Relaxed point defects in Zr3Zn3N (Fd-3m)

Each is one defect in a periodic cell, named by the atoms that it adds and removes. Nearby atoms may have rearranged, and its site needn't be the most stable one. Unless it was free, the lattice is the bulk crystal's, which may come from another functional.

One interstitial He atom (HeN8Zn24Zr24), relaxed in r2SCAN with the lattice free:
57
Lattice="-6.0504 -0.0033 6.0504 6.0475 0 6.0475 0.0033 12.0896 -0.0033" pbc="T T T"
N 0 6.04 0.007
Zn 0.003 12.083 -0.001
Zn 0.532 2.485 0.555
Zr 1.512 5.303 1.512
Zr -0.749 7.55 1.513
Zr 1.506 9.808 1.518
Zr -1.516 10.572 2.279
Zn 0.536 0.543 2.488
Zn 2.468 2.485 2.492
Zn 0.003 3.027 3.021
Zn -3.02 6.05 3.023
N 3.016 6.04 3.024
N -0.007 9.049 3.03
Zn 3.025 12.083 3.021
Zn -2.479 3.577 3.559
Zn -0.542 5.503 3.566
Zn 3.552 9.585 3.566
Zr 1.511 7.55 3.773
Zr -1.521 0.751 4.545
Zr 2.278 4.522 4.539
Zr 4.537 6.786 4.534
Zr -1.524 8.318 4.547
Zr -3.789 10.583 4.539
Zr 0.745 10.572 4.54
Zr 1.503 1.507 5.295
Zr -4.539 7.545 5.3
Zn -0.535 3.577 5.503
Zn -2.483 5.508 5.506
Zn 5.505 9.585 5.519
Zn 3.556 11.542 5.516
N 3.028 3.016 6.044
Zn 0.001 6.05 6.044
Zn 3.03 9.044 6.041
N 0.003 0.006 6.078
Zn -3.03 3.043 6.054
N -3.027 9.07 6.051
Zn -3.58 0.539 6.604
Zn 2.485 6.57 6.587
Zn 0.536 8.507 6.583
Zr 4.532 4.522 6.793
Zr -1.516 10.583 6.812
Zr -0.895 1.571 7.505
Zr 1.569 11.181 7.502
Zr 3.776 1.507 7.568
Zr 1.509 3.782 7.562
Zr -2.276 7.545 7.563
He 0.848 0.84 8.224
Zr -1.513 4.531 8.316
Zn 0.542 6.579 8.529
Zn 2.489 8.507 8.535
N 2.993 0.006 9.068
N 0.01 3.004 9.061
Zn -0.002 9.059 9.073
Zn -0.607 11.472 9.678
Zr 1.566 1.571 9.966
Zr -1.509 2.253 10.58
Zr 0.755 4.531 10.584

One interstitial H atom (HN12Zn36Zr36), relaxed in r2SCAN with the lattice free:
85
Lattice="-6.0412 0 6.0412 0 0 12.0824 0 18.121 -30.2061" pbc="T T T"
H -1.518 16.6 -25.676
N -0.007 18.112 -24.165
Zr -1.518 16.6 -23.404
Zn -0.003 15.093 -21.149
Zn -3.032 18.107 -21.149
Zn -2.485 15.631 -20.602
Zn -0.551 17.569 -20.602
Zr -1.518 12.817 -19.635
Zr -5.287 16.6 -19.635
Zn -0.551 15.631 -18.668
Zn -2.485 17.569 -18.668
N -0.007 12.067 -18.124
Zn -3.032 15.093 -18.12
Zn -0.003 18.107 -18.12
Zn -5.509 14.551 -17.585
Zr -0.764 13.577 -16.615
Zr -4.538 17.361 -16.614
Zr -1.518 16.6 -15.866
Zn -3.568 14.551 -15.643
Zn -3.028 12.075 -15.103
N -0.007 15.088 -15.104
N -3.028 18.112 -15.104
Zn -0.549 11.528 -14.562
Zr -1.518 14.329 -13.594
Zr -3.79 16.6 -13.594
Zr -4.539 13.577 -12.839
Zn -0.548 9.591 -12.624
Zn -2.486 11.528 -12.625
Zn -0.008 12.075 -12.084
N -3.028 15.088 -12.083
Zr -0.762 7.539 -10.573
Zr -4.538 11.315 -10.573
Zr -2.272 13.577 -10.572
Zr -4.538 15.838 -10.573
Zr -1.517 10.558 -9.818
Zn -3.57 8.507 -9.605
N -0.007 9.049 -9.063
N -3.028 12.067 -9.063
Zn -0.548 5.487 -8.522
Zr -4.538 13.577 -8.307
Zr -1.518 8.298 -7.552
Zr -3.783 10.558 -7.552
Zr -4.538 7.539 -6.796
Zn -2.487 5.487 -6.583
Zn -0.009 6.03 -6.043
N -3.028 9.049 -6.042
Zn -3.569 12.61 -5.501
Zr -1.518 10.558 -5.287
Zr -2.274 7.539 -4.532
Zr -4.538 9.802 -4.532
Zr -1.518 4.521 -3.777
Zn -5.508 12.61 -3.563
N -0.007 3.012 -3.022
N -3.028 6.03 -3.022
Zn -0.009 9.049 -3.02
Zn -2.487 9.591 -2.481
Zr -4.538 7.539 -2.267
Zr -1.518 2.261 -1.511
Zr -3.783 4.521 -1.512
Zr -1.518 6.78 -1.511
Zr -5.294 10.558 -1.512
N -3.028 3.012 -0.001
N -0.007 6.03 -0.001
Zn -3.027 9.049 -0.002
Zn -3.57 6.571 0.541
Zn -5.506 8.507 0.541
Zr -1.517 4.521 0.754
Zr -2.272 1.502 1.509
Zr -4.538 3.764 1.509
Zn -5.506 6.571 2.477
Zn -0.008 3.004 3.02
Zn -3.027 6.03 3.021
Zn -2.486 3.55 3.562
Zr -4.539 1.502 3.776
Zr -1.518 0.75 4.53
Zr -5.294 4.521 4.53
Zn -0.549 3.55 5.498
Zn -3.028 3.004 6.04
Zn -3.568 0.528 6.58
Zn -5.508 2.469 6.581
Zr -0.764 1.502 7.552
Zr -4.538 5.276 7.551
Zn -5.509 0.528 8.522
Zn -3.569 2.469 8.52
Zr -4.538 1.502 11.325

One interstitial F atom (FN12Zn36Zr36), relaxed in r2SCAN with the lattice free:
85
Lattice="-6.0424 0 6.0424 0 0 12.0849 0 18.1244 -30.2122" pbc="T T T"
F -1.511 16.61 -25.686
Zr -1.511 16.61 -23.331
Zn -0.01 15.091 -21.144
Zn -2.48 15.643 -20.613
Zn -0.541 17.577 -20.613
Zr -1.511 12.808 -19.644
Zr -5.198 16.61 -19.644
Zn -0.541 15.643 -18.674
Zn -2.48 17.577 -18.674
N -0.002 12.078 -18.135
Zn -3.011 15.091 -18.143
Zn -5.49 14.543 -17.581
Zr -0.756 13.603 -16.623
Zr -4.532 17.348 -16.622
Zr -1.511 16.61 -15.956
Zn -3.574 14.543 -15.664
Zn -3.021 12.07 -15.111
Zn -0.54 11.533 -14.572
Zr -1.511 14.236 -13.601
Zr -3.866 16.61 -13.601
Zr -4.533 13.603 -12.847
Zn -0.544 9.594 -12.635
Zn -2.482 11.533 -12.63
Zn -3.025 9.066 -12.087
Zn -0.001 12.07 -12.091
N -3.026 15.095 -12.086
Zr -0.752 7.548 -10.58
Zr -4.532 11.346 -10.58
Zr -2.265 13.603 -10.579
Zr -4.532 15.873 -10.58
Zr -1.512 10.56 -9.821
Zn -3.564 8.513 -9.612
Zn -6.039 9.066 -9.073
N -0.001 9.058 -9.068
N -3.02 12.078 -9.068
N -6.038 15.095 -9.074
Zn -0.544 5.502 -8.525
Zr -4.531 13.603 -8.313
Zr -1.511 8.304 -7.559
Zr -3.773 10.56 -7.56
Zr -4.532 7.548 -6.8
Zn -2.477 5.502 -6.592
N -3.02 9.058 -6.049
Zn -3.563 12.614 -5.506
Zr -1.509 10.56 -5.296
Zr -2.27 7.548 -4.538
Zr -4.532 9.82 -4.538
Zr -1.509 4.536 -3.779
Zn -5.501 12.614 -3.569
N -0.002 3.018 -3.025
N -3.02 6.038 -3.026
Zn -2.477 9.594 -2.483
Zr -4.532 7.548 -2.275
Zr -1.511 2.288 -1.516
Zr -3.773 4.536 -1.515
Zr -1.511 6.793 -1.516
Zr -5.291 10.56 -1.515
N -3.02 3.018 -0.008
Zn -6.039 6.03 -0.002
N -0.001 6.038 -0.007
Zn -3.564 6.583 0.537
Zn -5.5 8.513 0.537
Zr -1.512 4.536 0.746
Zr -2.265 1.493 1.504
Zr -4.532 3.75 1.505
Zn -5.5 6.583 2.473
Zn -0.001 3.026 3.016
Zn -3.025 6.03 3.012
Zn -2.482 3.564 3.555
Zr -4.533 1.493 3.772
Zr -1.511 0.86 4.526
Zr -5.291 4.536 4.525
Zn -0.54 3.564 5.497
Zn -3.021 3.026 6.036
Zn -3.574 0.553 6.589
Zn -5.501 2.482 6.579
Zr -0.756 1.493 7.548
Zr -4.532 5.276 7.547
Zn -5.49 0.553 8.505
Zn -3.563 2.482 8.516
Zn -3.011 0.005 9.068
Zr -4.531 1.493 11.323
N -6.038 0.001 12.084
Zn -0.01 0.005 12.069
N -3.026 0.001 15.096

One interstitial O atom (N12OZn36Zr36, net moment 1.2 μB), relaxed in r2SCAN with the lattice free:
85
Lattice="-6.042 0 6.042 0 0 12.084 0 18.1212 -30.21" pbc="T T T"
O -1.511 16.607 -25.684
Zr -1.511 16.607 -23.41
Zn -0.01 15.09 -21.143
Zn -2.48 15.646 -20.611
Zn -0.542 17.569 -20.611
Zr -1.511 12.813 -19.642
Zr -5.279 16.607 -19.642
Zn -0.542 15.646 -18.673
Zn -2.48 17.569 -18.673
N -0.004 12.077 -18.135
Zn -3.011 15.09 -18.142
Zn -5.485 14.533 -17.575
Zr -0.756 13.603 -16.619
Zr -4.532 17.34 -16.621
Zr -1.511 16.607 -15.874
Zn -3.578 14.533 -15.667
Zn -3.018 12.07 -15.108
Zn -0.54 11.538 -14.571
Zr -1.511 14.321 -13.6
Zr -3.785 16.607 -13.6
Zr -4.53 13.603 -12.845
Zn -0.544 9.596 -12.634
Zn -2.481 11.538 -12.63
Zn -3.025 9.065 -12.086
Zn -0.003 12.07 -12.093
N -3.05 15.072 -12.061
Zr -0.752 7.547 -10.579
Zr -4.532 11.345 -10.579
Zr -2.266 13.603 -10.581
Zr -4.532 15.875 -10.579
Zr -1.513 10.556 -9.82
Zn -3.564 8.512 -9.611
Zn -6.038 9.065 -9.073
N -0.002 9.056 -9.067
N -3.018 12.077 -9.065
N -6.014 15.072 -9.097
Zn -0.544 5.498 -8.525
Zr -4.533 13.603 -8.313
Zr -1.511 8.297 -7.558
Zr -3.773 10.556 -7.56
Zr -4.532 7.547 -6.799
Zn -2.477 5.498 -6.592
N -3.02 9.056 -6.049
Zn -3.561 12.607 -5.508
Zr -1.509 10.556 -5.296
Zr -2.27 7.547 -4.537
Zr -4.532 9.825 -4.537
Zr -1.509 4.537 -3.778
Zn -5.502 12.607 -3.567
N -0.004 3.017 -3.023
N -3.02 6.037 -3.025
Zn -2.477 9.596 -2.483
Zr -4.532 7.547 -2.275
Zr -1.511 2.28 -1.516
Zr -3.773 4.537 -1.514
Zr -1.511 6.797 -1.516
Zr -5.291 10.556 -1.514
N -3.018 3.017 -0.009
Zn -6.038 6.028 -0.002
N -0.002 6.037 -0.007
Zn -3.564 6.581 0.537
Zn -5.5 8.512 0.537
Zr -1.513 4.537 0.746
Zr -2.266 1.49 1.507
Zr -4.532 3.749 1.505
Zn -5.5 6.581 2.473
Zn -0.003 3.023 3.018
Zn -3.025 6.028 3.011
Zn -2.481 3.556 3.555
Zr -4.53 1.49 3.771
Zr -1.511 0.773 4.526
Zr -5.291 4.537 4.524
Zn -0.54 3.556 5.496
Zn -3.018 3.023 6.033
Zn -3.578 0.561 6.593
Zn -5.502 2.487 6.576
Zr -0.756 1.49 7.545
Zr -4.532 5.269 7.547
Zn -5.485 0.561 8.501
Zn -3.561 2.487 8.517
Zn -3.011 0.004 9.067
Zr -4.533 1.49 11.323
N -6.014 0.021 12.107
Zn -0.01 0.004 12.068
N -3.05 0.021 15.071

One interstitial B atom (BN12Zn36Zr36, net moment 1.8 μB), relaxed in r2SCAN with the lattice free:
85
Lattice="-6.0534 0 6.0534 0 0 12.1068 0 18.1495 -30.2669" pbc="T T T"
B -1.504 16.626 -25.74
Zr -1.504 16.626 -23.443
Zn -2.467 15.655 -20.65
Zn -0.541 17.597 -20.65
Zr -1.504 12.821 -19.687
Zr -5.26 16.626 -19.687
Zn -0.541 15.655 -18.724
Zn -2.467 17.597 -18.724
Zn -3.011 15.089 -18.18
Zn -5.496 14.545 -17.625
Zr -0.742 13.603 -16.657
Zr -4.53 17.38 -16.66
Zr -1.504 16.626 -15.931
Zn -3.565 14.545 -15.695
Zn -3.022 12.065 -15.151
Zn -6.05 15.089 -15.14
Zn -0.53 11.532 -14.607
Zr -1.504 14.324 -13.633
Zr -3.801 16.626 -13.633
Zr -4.527 13.603 -12.871
Zn -0.533 9.595 -12.663
Zn -2.477 11.532 -12.66
N -6.048 12.076 -12.124
N -3.056 15.07 -12.081
Zr -0.745 7.551 -10.607
Zr -4.53 11.335 -10.607
Zr -2.266 13.603 -10.61
Zr -4.53 15.872 -10.607
Zr -1.503 10.568 -9.845
Zn -3.559 8.519 -9.635
N -3.013 12.076 -9.089
N -6.005 15.07 -9.132
Zn -0.533 5.507 -8.55
Zr -4.533 13.603 -8.342
Zr -1.504 8.308 -7.58
Zr -3.768 10.568 -7.579
Zr -4.53 7.551 -6.821
Zn -2.474 5.507 -6.609
N -3.017 9.057 -6.067
Zn -6.039 12.065 -6.062
Zn -3.559 12.607 -5.524
Zr -1.504 10.568 -5.315
Zr -2.262 7.551 -4.553
Zr -4.53 9.812 -4.553
Zr -1.504 4.534 -3.791
Zn -5.502 12.607 -3.582
N -3.017 6.045 -3.039
N -6.044 9.057 -3.039
Zn -2.474 9.595 -2.497
Zr -4.53 7.551 -2.285
Zr -1.504 2.281 -1.526
Zr -3.768 4.534 -1.527
Zr -1.504 6.795 -1.526
Zr -5.292 10.568 -1.527
N -3.013 3.027 -0.017
Zn -6.041 6.039 -0.011
Zn -3.02 9.063 -0.011
Zn -3.559 6.583 0.529
Zn -5.502 8.519 0.529
Zr -1.503 4.534 0.738
Zr -2.266 1.499 1.503
Zr -4.53 3.767 1.5
Zn -5.502 6.583 2.471
N -6.048 3.027 3.018
Zn -3.02 6.039 3.011
Zn -6.041 9.063 3.011
Zn -2.477 3.57 3.553
Zr -4.527 1.499 3.765
Zr -1.504 0.778 4.527
Zr -5.292 4.534 4.528
Zn -0.53 3.57 5.5
Zn -6.05 0.013 6.034
Zn -3.022 3.037 6.045
N -6.044 6.045 6.04
Zn -3.565 0.558 6.588
Zn -5.502 2.496 6.582
Zr -0.742 1.499 7.551
Zr -4.53 5.29 7.554
Zn -5.496 0.558 8.519
Zn -3.559 2.496 8.525
Zn -3.011 0.013 9.073
Zn -6.039 3.037 9.062
Zr -4.533 1.499 11.342
N -6.005 0.032 12.133
N -3.056 0.032 15.081

One interstitial C atom (CN12Zn36Zr36, net moment 2.7 μB), relaxed in r2SCAN with the lattice free:
85
Lattice="-6.0487 0 6.0487 0 0 12.0975 0 18.1419 -30.2437" pbc="T T T"
C -1.503 16.619 -25.706
Zr -1.503 16.619 -23.446
Zn 0 15.089 -21.16
Zn -2.467 15.654 -20.621
Zn -0.538 17.584 -20.621
Zr -1.503 12.819 -19.657
Zr -5.292 16.619 -19.657
Zn -0.538 15.654 -18.692
Zn -2.467 17.584 -18.692
Zn -3.005 15.089 -18.154
Zn -5.486 14.538 -17.592
Zr -0.742 13.603 -16.63
Zr -4.527 17.361 -16.632
Zr -1.503 16.619 -15.867
Zn -3.568 14.538 -15.673
Zn -3.017 12.067 -15.122
Zn -0.531 11.534 -14.579
Zr -1.503 14.354 -13.608
Zr -3.762 16.619 -13.608
Zr -4.524 13.603 -12.847
Zn -0.533 9.595 -12.639
Zn -2.474 11.534 -12.637
N -6.043 12.073 -12.1
N -3.06 15.063 -12.051
Zr -0.744 7.548 -10.584
Zr -4.527 11.335 -10.584
Zr -2.263 13.603 -10.586
Zr -4.527 15.877 -10.584
Zr -1.503 10.562 -9.824
Zn -3.556 8.515 -9.613
N -3.011 12.073 -9.067
N -5.994 15.063 -9.116
Zn -0.533 5.501 -8.529
Zr -4.53 13.603 -8.32
Zr -1.503 8.3 -7.559
Zr -3.767 10.562 -7.56
Zr -4.527 7.548 -6.801
Zn -2.472 5.501 -6.59
N -3.014 9.054 -6.048
Zn -6.037 12.067 -6.045
Zn -3.556 12.606 -5.505
Zr -1.502 10.562 -5.295
Zr -2.261 7.548 -4.535
Zr -4.527 9.816 -4.535
Zr -1.502 4.534 -3.775
Zn -5.497 12.606 -3.564
N -3.014 6.042 -3.022
N -6.04 9.054 -3.022
Zn -2.472 9.595 -2.48
Zr -4.527 7.548 -2.269
Zr -1.503 2.277 -1.511
Zr -3.767 4.534 -1.51
Zr -1.503 6.796 -1.511
Zr -5.287 10.562 -1.51
Zn 0 0.007 -0.008
N -3.011 3.023 -0.003
Zn -6.036 6.033 0.005
Zn -3.018 9.063 0.005
Zn -3.556 6.581 0.543
Zn -5.497 8.515 0.543
Zr -1.503 4.534 0.754
Zr -2.263 1.493 1.516
Zr -4.527 3.761 1.514
Zn -5.497 6.581 2.484
N -6.043 3.023 3.03
Zn -3.018 6.033 3.023
Zn -6.036 9.063 3.023
Zn -2.474 3.562 3.567
Zr -4.524 1.493 3.777
Zr -1.503 0.742 4.538
Zr -5.287 4.534 4.537
Zn -0.531 3.562 5.509
N -6.04 6.042 6.049
Zn -3.017 3.029 6.052
Zn -3.568 0.558 6.603
Zn -5.497 2.49 6.592
Zr -0.742 1.493 7.56
Zr -4.527 5.28 7.563
Zn -5.486 0.558 8.522
Zn -3.556 2.49 8.533
Zn -3.005 0.007 9.084
Zn -6.037 3.029 9.073
Zr -4.53 1.493 11.348
N -5.994 0.033 12.144
N -3.06 0.033 15.079

One interstitial P atom (N12PZn36Zr36, net moment 0.4 μB), relaxed in r2SCAN with the lattice free:
85
Lattice="-6.0657 0 6.0657 0 0 12.1313 0 18.1752 -30.3284" pbc="T T T"
P -1.517 16.657 -25.785
Zr -1.517 16.657 -23.341
Zn -0.017 15.099 -21.219
Zn -2.478 15.673 -20.681
Zn -0.555 17.641 -20.681
Zr -1.517 12.814 -19.719
Zr -5.138 16.657 -19.719
Zn -0.555 15.673 -18.757
Zn -2.478 17.641 -18.757
N -0.006 12.089 -18.209
Zn -3.017 15.099 -18.219
Zn -5.51 14.551 -17.647
Zr -0.751 13.636 -16.686
Zr -4.549 17.396 -16.686
Zr -1.517 16.657 -16.098
Zn -3.589 14.551 -15.726
Zn -3.041 12.068 -15.178
Zn -0.535 11.537 -14.635
Zr -1.517 14.193 -13.654
Zr -3.961 16.657 -13.654
Zr -4.55 13.636 -12.888
Zn -0.546 9.605 -12.683
Zn -2.498 11.537 -12.672
N -3.09 15.073 -12.08
Zr -0.755 7.569 -10.621
Zr -4.549 11.361 -10.621
Zr -2.283 13.636 -10.621
Zr -4.549 15.918 -10.621
Zr -1.516 10.577 -9.852
Zn -3.576 8.534 -9.647
N -6.009 15.073 -9.161
N -0.003 9.071 -9.102
N -3.027 12.089 -9.098
Zn -0.546 5.534 -8.559
Zr -4.549 13.636 -8.354
Zr -1.517 8.324 -7.588
Zr -3.781 10.577 -7.588
Zr -4.549 7.569 -6.826
Zn -2.487 5.534 -6.617
N -3.03 9.071 -6.074
Zn -6.057 12.068 -6.063
Zn -3.575 12.616 -5.529
Zr -1.517 10.577 -5.324
Zr -2.278 7.569 -4.555
Zr -4.549 9.824 -4.555
Zr -1.517 4.561 -3.786
Zn -5.524 12.616 -3.581
N -0.006 3.05 -3.033
N -3.03 6.067 -3.036
Zn -2.487 9.605 -2.493
Zr -4.549 7.569 -2.284
Zr -1.517 2.325 -1.522
Zr -3.781 4.561 -1.522
Zr -1.517 6.814 -1.522
Zr -5.318 10.577 -1.522
Zn -0.017 0.039 -0.022
N -3.027 3.05 -0.012
Zn -6.06 6.053 0
N -0.003 6.067 -0.008
Zn -3.039 9.085 0
Zn -3.576 6.604 0.537
Zn -5.523 8.534 0.537
Zr -1.516 4.561 0.742
Zr -2.283 1.503 1.511
Zr -4.549 3.778 1.511
Zn -5.523 6.604 2.484
Zn -3.039 6.053 3.021
Zn -6.06 9.085 3.021
Zn -2.498 3.601 3.562
Zr -4.55 1.503 3.777
Zr -1.517 0.946 4.543
Zr -5.318 4.561 4.544
Zn -0.535 3.601 5.525
Zn -3.041 3.071 6.068
Zn -3.589 0.587 6.616
Zn -5.524 2.522 6.602
Zr -0.751 1.503 7.576
Zr -4.549 5.315 7.576
Zn -5.51 0.587 8.537
Zn -3.575 2.522 8.551
Zn -3.017 0.039 9.109
Zn -6.057 3.071 9.084
Zr -4.549 1.503 11.375
N -6.009 0.066 12.183
N -3.09 0.066 15.101

One interstitial Al atom (AlN12Zn36Zr36), relaxed in r2SCAN with the lattice free:
85
Lattice="-6.0456 0.0334 -6.0837 -0.0067 -0.0529 12.1743 -0.038 18.1357 30.3565" pbc="T T T"
Zn -5.539 0.465 -3.578
Zr -4.569 1.405 -0.765
Zr -2.272 1.405 1.546
Zr -4.512 3.433 1.604
Zn -2.501 3.496 3.594
Zr -4.561 1.371 3.87
Zr -1.545 0.625 4.587
Zr -5.323 4.477 4.57
Zn -0.566 3.349 5.492
Al -3.053 2.94 6.125
Zn -5.572 2.396 6.643
Zn -3.607 0.406 6.658
Zr -0.798 1.368 7.648
Zr -4.561 5.236 7.551
Zn -3.635 2.358 8.632
Zr -1.621 4.382 8.618
N -3.071 5.997 9.091
N -0.04 2.832 9.226
Zr -4.525 7.609 9.556
Zr -1.59 6.759 10.631
Zr -1.577 2.11 10.704
Zr -3.917 4.483 10.69
N -0.055 5.98 12.13
Zn -3.097 9.044 12.054
N -3.08 2.875 12.153
Zn -3.676 6.536 12.67
Zn -5.551 8.641 12.683
Zr -1.586 4.453 12.84
Zn -6.025 5.259 12.93
Zr -0.834 7.514 13.611
Zn -3.64 8.495 14.565
Zn -5.538 6.607 14.834
Zn -0.043 2.87 15.201
Zn -3.082 5.965 15.176
Zn -0.617 5.33 15.519
Zr -1.634 8.557 16.571
Zr -3.882 10.577 16.63
Zn -0.124 6.684 17.422
Zr -4.571 7.486 17.516
Zn -2.474 5.423 17.673
N -3.075 9.061 18.203
Zn -3.631 12.617 18.713
Zn -5.573 14.55 18.728
Zr -1.575 10.573 18.952
Zr -2.23 7.455 19.663
Zr -4.58 9.83 19.651
Zn -5.573 12.613 20.665
Zn -0.065 9.028 21.237
Zn -3.086 12.062 21.215
Zn -2.524 9.568 21.747
Zn -0.611 11.514 21.76
Zr -5.349 10.558 22.711
Zr -1.579 14.318 22.743
Zr -4.607 13.559 23.493
Zn -0.609 9.529 23.718
Zn -2.554 11.502 23.702
Zn -0.075 12.04 24.246
N -3.092 15.056 24.267
Zr -4.61 11.308 25.769
Zr -2.345 13.546 25.784
Zr -4.608 15.79 25.796
Zr -1.597 10.557 26.471
N -0.068 9.069 27.209
N -3.108 12.023 27.297
Zn -0.07 15.043 27.311
Zn -3.098 18.056 27.324
Zn -2.555 15.576 27.861
Zr -4.604 13.531 28.078
Zr -1.583 12.734 28.818
Zr -5.377 16.544 28.844
Zn -0.614 15.566 29.81
Zn -2.555 17.499 29.825
N -0.068 12.015 30.332
Zn -3.097 15.032 30.355
Zn -0.067 18.045 30.372
Zr -0.822 13.52 31.866
Zr -4.611 17.326 31.894
Zr -1.586 16.533 32.64
Zn -3.638 14.488 32.851
N -0.075 15.013 33.398
N -3.087 18.041 33.412
Zr -3.846 16.515 34.929
N -0.079 18.013 36.466
Zr -1.589 16.502 37.216
Zn -0.622 17.45 40.048
